Relaxed surfaces of SZn2 (Pa-3)

Miller indices refer to the conventional cell with roughly a = 6.0 Å. A slab's termination, or an adsorbate's site, needn't be the most stable one. Unless it was free, the lattice is the bulk crystal's, which may come from another functional.

A (111) slab (12 S and 24 Zn atoms), relaxed in r2SCAN with the first 17 atoms held:
36
Lattice="8.6277 0 0 4.3139 7.4718 0 0 0 25.0892" pbc="T T F"
S 2.157 1.245 10.492
S 6.471 1.245 10.492
S 4.314 4.981 10.492
S 8.628 4.981 10.492
Zn 0 0 11.075
Zn 7.433 3.18 11.86
Zn 10.785 4.847 11.86
Zn 7.665 6.916 11.86
Zn 5.276 0.556 12.646
Zn 2.157 2.625 12.646
Zn 5.508 4.292 12.646
Zn 0 0 13.432
S 4.314 2.491 14.014
S 8.628 2.491 14.014
S 6.471 6.227 14.014
S 10.785 6.227 14.014
Zn 8.628 4.981 14.597
S 0 0 7.544
Zn 8.113 2.094 8.327
Zn 11.386 5.979 8.327
Zn 6.384 6.871 8.327
Zn 9.938 3.926 8.568
Zn 7.058 4.374 8.568
Zn 8.887 6.644 8.568
Zn 4.314 2.491 10.083
Zn 7.365 2.6 16.149
Zn 11.322 5.078 16.149
Zn 7.197 7.266 16.149
Zn 4.314 2.491 16.401
Zn 7.113 0.1 16.59
Zn 0.844 1.262 16.59
Zn 4.984 6.11 16.59
Zn 8.628 4.981 17.004
S 4.856 0.329 17.228
S 2.171 3.102 17.228
S 5.915 4.041 17.228

A (111) slab (12 S and 24 Zn atoms), relaxed in r2SCAN with the first 17 atoms held:
36
Lattice="8.6277 0 0 4.3139 7.4718 0 0 0 25.0892" pbc="T T F"
S 2.157 1.245 10.492
S 6.471 1.245 10.492
S 4.314 4.981 10.492
S 8.628 4.981 10.492
Zn 0 0 11.075
Zn 7.433 3.18 11.86
Zn 10.785 4.847 11.86
Zn 7.665 6.916 11.86
Zn 5.276 0.556 12.646
Zn 2.157 2.625 12.646
Zn 5.508 4.292 12.646
Zn 0 0 13.432
S 4.314 2.491 14.014
S 8.628 2.491 14.014
S 6.471 6.227 14.014
S 10.785 6.227 14.014
Zn 8.628 4.981 14.597
S 0 0 7.365
Zn 8.652 2.135 8.151
Zn 6.151 6.384 8.151
Zn 11.081 6.425 8.151
Zn 7.171 4.125 8.554
Zn 10.098 4.148 8.554
Zn 8.614 6.671 8.554
Zn 4.314 2.491 10.147
Zn 7.376 2.611 16.174
Zn 11.306 5.082 16.174
Zn 7.201 7.25 16.174
Zn 4.314 2.491 16.406
Zn 7.119 0.102 16.557
Zn 0.843 1.256 16.557
Zn 4.98 6.114 16.557
Zn 8.628 4.981 17.018
S 4.869 0.34 17.212
S 2.173 3.085 17.212
S 5.899 4.047 17.212

A (100) slab (8 S and 16 Zn atoms), relaxed in r2SCAN with the first 12 atoms held:
24
Lattice="6.1007 0 0 0 6.1007 0 0 0 24.4521" pbc="T T F"
Zn 2.37 0.68 10.02
Zn 0.68 3.731 10.02
S 0 0 10.701
S 3.05 3.05 10.701
Zn 5.42 2.37 11.381
Zn 3.731 5.42 11.381
Zn 2.37 2.37 13.071
Zn 0.68 5.42 13.071
S 3.05 0 13.751
S 0 3.05 13.751
Zn 5.42 0.68 14.432
Zn 3.731 3.731 14.432
Zn 1.648 3.007 6.98
Zn 1.402 6.057 6.98
S 3.486 0.006 7.99
S 5.665 3.056 7.99
Zn 5.643 0.729 8.311
Zn 3.508 3.779 8.311
Zn 2.593 0.729 16.141
Zn 0.457 3.779 16.141
S 0.436 0.006 16.462
S 2.615 3.056 16.462
Zn 4.699 3.007 17.472
Zn 4.452 6.057 17.472
